Relaxed structures: GaAs0.25Sb0.75/GaAs on In0.3125Ga0.6875As(110)

Each layer is strained to the substrate's lattice, and an alloy is one quasirandom cell.

A superlattice of the two layers (As40Ga64Sb24), relaxed in r2SCAN:
128
Lattice="8.184 0 0 0 11.574 0 0 0 33.1469" pbc="T T T"
Ga 3.996 0.011 0.982
Ga 0.09 5.804 1.002
Ga 3.99 5.773 1.038
Ga 0.089 0.091 1.101
As 2.023 4.312 1.054
Sb 6.151 4.303 1.105
As 2.025 10.158 1.102
Sb 6.153 10.152 1.061
Ga 1.97 2.959 3.125
As 0.069 1.426 3.192
Sb 4.055 1.419 3.179
Sb 0.055 7.272 3.179
Sb 4.032 7.266 3.191
Ga 6.133 8.733 3.224
Ga 6.247 2.815 3.251
Ga 2.046 8.918 3.254
Ga 0.112 0.086 5.287
Ga 3.973 0.017 5.379
Sb 2.029 4.307 5.383
Sb 6.157 4.325 5.393
Ga 0.023 5.886 5.373
Ga 4.07 5.853 5.367
As 2.024 10.166 5.398
Sb 6.15 10.172 5.393
Sb 0.048 1.417 7.571
Sb 4.039 1.437 7.574
Ga 6.146 2.91 7.582
Sb 0.046 7.265 7.572
Sb 4.042 7.271 7.569
Ga 6.15 8.752 7.594
Ga 2.026 8.913 7.573
Ga 2.032 3.037 7.673
Ga 0.103 5.801 9.732
Ga 3.983 5.777 9.737
Ga 3.988 11.563 9.732
Ga 0.096 0.061 9.821
As 2.027 4.337 9.752
Sb 6.152 4.327 9.766
As 2.024 10.161 9.751
Sb 6.151 10.162 9.774
Ga 1.97 2.971 11.811
As 0.072 1.444 11.863
Sb 4.053 1.44 11.884
Ga 6.248 2.822 11.91
Sb 0.06 7.267 11.893
Sb 4.027 7.261 11.882
Ga 6.134 8.707 11.914
Ga 2.045 8.911 11.905
Ga 0.102 0.108 13.947
Ga 4.082 5.84 14.049
As 2.023 10.182 14.045
Ga 3.987 0.025 14.071
Sb 2.023 4.306 14.083
Sb 6.162 4.314 14.07
Ga 0.011 5.892 14.091
Sb 6.157 10.174 14.071
Sb 0.013 1.412 16.24
Sb 4.081 7.268 16.236
Ga 2.04 8.876 16.185
Sb 4.082 1.422 16.283
Ga 6.145 2.981 16.32
Sb 0.012 7.273 16.286
Ga 6.143 8.824 16.327
Ga 2.042 2.992 16.353
As 2.05 10.113 18.331
As 2.048 4.344 18.385
As 6.136 4.341 18.358
Ga 0.005 5.728 18.413
Ga 4.086 5.741 18.392
As 6.134 10.122 18.395
Ga 0.004 11.493 18.402
Ga 4.088 11.502 18.426
As 0 1.428 20.341
Ga 2.047 2.836 20.332
Ga 6.138 2.842 20.32
Ga 2.046 8.616 20.302
Ga 6.138 8.618 20.337
As 4.093 1.43 20.359
As 4.094 7.209 20.353
As 8.183 7.21 20.36
As 2.045 4.311 22.31
As 6.139 4.311 22.303
Ga 0.001 5.731 22.325
Ga 4.091 5.731 22.322
As 2.046 10.099 22.287
As 6.138 10.1 22.307
Ga 0 11.523 22.316
Ga 4.092 11.52 22.322
As 0.002 1.416 24.295
As 4.09 1.418 24.292
Ga 2.046 2.84 24.286
Ga 6.138 2.837 24.28
As 0.001 7.207 24.292
As 4.091 7.207 24.291
Ga 2.045 8.633 24.278
Ga 6.139 8.628 24.282
As 2.045 4.308 26.265
As 6.138 4.313 26.251
Ga 0.001 5.734 26.262
Ga 4.09 5.734 26.265
As 2.046 10.098 26.267
As 6.138 10.103 26.252
Ga 0 11.523 26.275
Ga 4.091 11.522 26.263
As 4.096 1.418 28.235
Ga 2.046 2.831 28.241
Ga 6.137 2.85 28.231
As 4.097 7.209 28.239
As 8.179 7.208 28.233
Ga 2.045 8.621 28.248
Ga 6.138 8.638 28.224
As 8.179 1.417 28.257
As 2.047 4.327 30.197
As 6.136 4.319 30.207
Ga 0.008 5.732 30.202
Ga 4.083 5.742 30.215
As 2.049 10.101 30.225
As 6.135 10.094 30.208
Ga 0.007 11.511 30.236
Ga 4.085 11.517 30.207
Ga 6.139 2.785 32.132
Ga 6.144 8.564 32.14
As 0.033 1.441 32.193
As 4.057 1.443 32.151
Ga 2.042 2.887 32.179
As 0.034 7.218 32.159
As 4.058 7.214 32.195
Ga 2.039 8.676 32.235
